Relaxed point defects in V3B2 (P4/mbm)

Each is one defect in a periodic cell, named by the atoms that it adds and removes. Nearby atoms may have rearranged, and its site needn't be the most stable one. Unless it was free, the lattice is the bulk crystal's, which may come from another functional.

One interstitial N atom (B32NV48), relaxed in LDA with the lattice free:
81
Lattice="-5.634 -5.634 -5.9614 -5.634 5.634 -5.9614 5.634 5.634 -5.9614" pbc="T T T"
V -5.636 5.623 -17.857
B -6.262 3.422 -14.927
B -3.434 4.997 -14.927
V -5.636 5.623 -14.944
V -4.614 3.786 -13.453
V -3.798 6.645 -13.453
V -6.638 1.793 -13.429
V -1.805 4.62 -13.429
V -5.636 5.623 -12.206
B -6.274 3.407 -11.983
B -3.419 4.985 -11.983
B -7.814 0.614 -11.917
B -2.203 0.615 -11.913
B -5.007 2.188 -11.934
V -8.449 2.813 -11.923
V -2.825 2.809 -11.923
B -0.626 3.445 -11.917
B -2.2 6.251 -11.934
V -2.822 8.433 -11.923
B -0.628 9.056 -11.913
V -7.433 -1.025 -10.439
V -1.82 -1.023 -10.439
V -9.451 1.001 -10.439
V -3.838 1.003 -10.439
V -6.635 1.819 -10.439
V -1.014 1.808 -10.439
V -4.658 3.837 -10.439
V 1.013 3.825 -10.439
V -1.831 4.623 -10.439
N -5.636 5.623 -10.439
V -3.85 6.601 -10.439
V -1.016 7.421 -10.439
V 1.011 9.439 -10.439
B -3.457 -0.635 -8.962
V -5.636 -0.011 -8.953
B -7.814 0.614 -8.962
B -2.203 0.615 -8.965
B 0.625 2.191 -8.965
V -8.449 2.813 -8.956
V -2.825 2.809 -8.956
B -0.626 3.445 -8.962
V -0.002 5.623 -8.953
B 0.623 7.802 -8.962
V -2.822 8.433 -8.956
B -6.264 -2.21 -8.945
B -5.007 2.188 -8.945
B -6.274 3.407 -8.895
B -3.419 4.985 -8.895
B 2.197 4.995 -8.945
B -2.2 6.251 -8.945
V -5.636 5.623 -8.673
V -1.839 -1.033 -7.492
V -3.832 0.992 -7.467
V -1.023 1.827 -7.492
V 1.001 3.82 -7.467
V -6.657 -3.807 -7.426
V -4.633 -1.814 -7.45
V -6.638 1.793 -7.45
V -4.614 3.786 -7.426
V -1.805 4.62 -7.45
V 3.795 4.601 -7.426
V -3.798 6.645 -7.426
V 1.802 6.626 -7.45
B -5.009 -3.443 -5.952
B -3.437 -0.639 -5.972
V -5.636 -0.011 -5.964
B -2.218 0.628 -6.022
B -5.011 2.168 -5.955
B 0.637 2.206 -6.022
V -2.812 2.803 -5.961
B -0.63 3.424 -5.972
B -3.434 4.997 -5.952
B 2.177 4.998 -5.955
V -0.002 5.623 -5.964
V -1.787 -0.989 -4.478
V -3.806 0.989 -4.478
V -0.979 1.775 -4.478
V 0.998 3.793 -4.478
V -2.812 2.803 -2.994
B -2.218 0.628 -2.934
B 0.637 2.206 -2.934
